Crystal record: KRb3Sr4BiAs3 (I4mm)

KRb3Sr4BiAs3 was derived from RbSrBi (P4/nmm; itself a constructed crystal) by replacing 25% of the Rb by K in an ordered pattern, then replacing 75% of the Bi by As in an ordered pattern.

Method
HSE06: hybrid DFT (our DFT code), gave the structure
r2SCAN: meta-GGA DFT (our DFT code), relaxed for itself
r2SCAN+SOC: meta-GGA DFT (our DFT code), relaxed for itself

Computing times, on virtual CPUs of a shared AMD EPYC server
Method | k-points | One run
HSE06 (our DFT code) | 3×3×3 | 88 s on 2 CPUs
r2SCAN (our DFT code) | 3×3×3 | 67 s on 1 CPU
r2SCAN+SOC (our DFT code) | 3×3×3 | 81 s on 2 CPUs
Hartree-Fock+SOC (our DFT code) | 2×2×2 | 3.4 min on 8 CPUs
One run is the wall time to compute the 12-atom cell from scratch, at fixed geometry with those k-points, plus any analysis of its bands, orbitals and charges, which differs between methods. Semilocal runs correct the energies, forces and stresses of Hartree-Fock+SOC (our DFT code) for a coarse k-mesh, and a single run's time leaves them out.

Structure
The crystal is tetragonal (I4mm). Its primitive cell in extended XYZ format, in Å:
12
Lattice="-7.8265 0 0 0 -7.8265 0 3.9133 3.9133 8.1645" pbc="T T T"
K -5.87 -5.87 3.319
Rb -1.957 -1.957 2.895
Rb -1.957 1.957 5.022
Rb 1.957 -1.957 5.022
Sr -0.023 -0.023 0.06
Sr -3.891 -3.891 0.06
Sr -0.023 -3.891 0.06
Sr -3.891 -0.023 0.06
As 1.957 1.957 6.716
As -1.957 -5.87 1.533
As -5.87 -1.957 1.533
Bi -1.957 -1.957 6.378

Properties
Property | HSE06 | r2SCAN | r2SCAN+SOC
Band gap (eV) | 1.33 | 1.20 | 1.04
Formation energy (eV/atom) | −0.845 | −0.939 | −0.934
Volume per atom (Å³) | 41.68 | 41.49 | 41.47
Harmonic-mean electron mass (m_e) | n/a | 0.232 | 0.230

In HSE06 the gap is indirect. Hartree-Fock typically makes a semiconductor's gap 5.9 eV too wide. Hartree-Fock+SOC in our DFT code disagrees on the band gap, giving 5.37 eV. Rev-vdW-DF2 in the program VASP disagrees on the band gap, giving 0.66 eV.

Stability
At 0 K, HSE06 finds a vibration that is very soft or unstable. Its HSE06 energy of mixing from KRb3Sr4Bi4 and KRb3Sr4As4 in the I4mm structure is +9 meV/atom.